Relaxed structures: I4/mmm In(110) on I4/m Nb4N5(001)

4 cells of In(110) on 1 of Nb4N5(001), with [1-1-1] along [100]; the film is strained by +3.8% and +2.8% in the plane and −5.2% along its normal. The learned potential PET-MAD placed the film on the substrate, for up to three pairs of terminations. DFT then relaxed up to 6 Å on each side of the interface, with the rest of the substrate held and the rest of the film rigid, and the same atoms of each slab alone.

The interface (In20N30Nb24), relaxed in r2SCAN+rVV10:
74
Lattice="6.8657 0 0 0 6.8657 0 0 0 35.84" pbc="T T F"
N 3.435 3.432 6.649
N 4.706 0.683 6.788
N 0.688 2.154 6.787
N 6.184 4.706 6.786
N 2.157 6.18 6.788
Nb 2.656 1.38 6.977
Nb 5.489 2.652 6.978
Nb 1.38 4.209 6.981
Nb 4.21 5.482 6.982
N 2.782 1.382 8.943
N 5.482 2.782 8.942
N 1.383 4.081 8.945
N 4.085 5.483 8.944
Nb 4.92 0.678 8.971
Nb 0.677 1.942 8.968
Nb 6.19 4.92 8.964
Nb 1.946 6.186 8.967
N 0.002 6.863 8.997
N 4.749 0.644 11.112
Nb 2.713 1.474 11.097
N 0.649 2.121 11.112
Nb 5.387 2.711 11.096
N 3.434 3.43 11.113
Nb 1.478 4.153 11.099
N 6.215 4.747 11.11
Nb 4.15 5.386 11.098
N 2.114 6.22 11.112
N 2.785 1.321 13.212
N 5.544 2.785 13.211
N 1.32 4.079 13.211
N 4.078 5.544 13.211
Nb 4.907 0.724 13.304
Nb 0.724 1.957 13.304
Nb 6.139 4.906 13.304
Nb 1.956 6.141 13.305
N 6.864 6.865 13.275
N 4.777 0.641 15.408
Nb 2.728 1.491 15.404
N 0.639 2.086 15.408
Nb 5.37 2.731 15.404
N 3.43 3.432 15.379
Nb 1.488 4.136 15.404
N 6.222 4.779 15.407
Nb 4.133 5.372 15.403
N 2.085 6.224 15.408
Nb 4.859 0.752 17.452
N 2.795 1.298 17.523
Nb 0.748 2 17.451
N 5.564 2.796 17.52
N 1.294 4.069 17.521
Nb 6.109 4.863 17.453
N 4.068 5.567 17.519
Nb 2 6.112 17.453
N 6.864 6.863 17.629
In 5.19 1.629 20.417
In 1.715 1.744 20.396
In 5.315 5.094 20.437
In 1.836 5.236 20.419
In 3.495 3.42 22.333
In 0.082 3.414 22.484
In 0.09 6.856 22.526
In 3.529 6.855 22.485
In 1.888 1.702 24.834
In 5.32 1.702 24.834
In 1.888 5.135 24.834
In 5.32 5.135 24.834
In 0.172 3.413 27.047
In 3.605 3.413 27.047
In 0.172 6.846 27.047
In 3.605 6.846 27.047
In 1.889 1.701 29.262
In 5.322 1.701 29.262
In 1.889 5.133 29.262
In 5.322 5.133 29.262

The strained slab of I4/mmm In(110) alone (In20), relaxed in r2SCAN+rVV10:
20
Lattice="6.8657 0 0 0 6.8657 0 0 0 22.4" pbc="T T F"
In 1.794 1.707 6.695
In 5.232 1.702 6.695
In 1.796 5.142 6.695
In 5.234 5.144 6.696
In 3.516 3.42 8.75
In 0.081 3.421 8.757
In 0.085 6.854 8.763
In 3.514 6.853 8.757
In 1.809 1.711 11.204
In 5.242 1.711 11.204
In 1.809 5.144 11.204
In 5.242 5.144 11.204
In 0.093 3.422 13.417
In 3.526 3.422 13.417
In 0.093 6.855 13.417
In 3.526 6.855 13.417
In 1.81 1.71 15.631
In 5.243 1.71 15.631
In 1.81 5.143 15.631
In 5.243 5.143 15.631
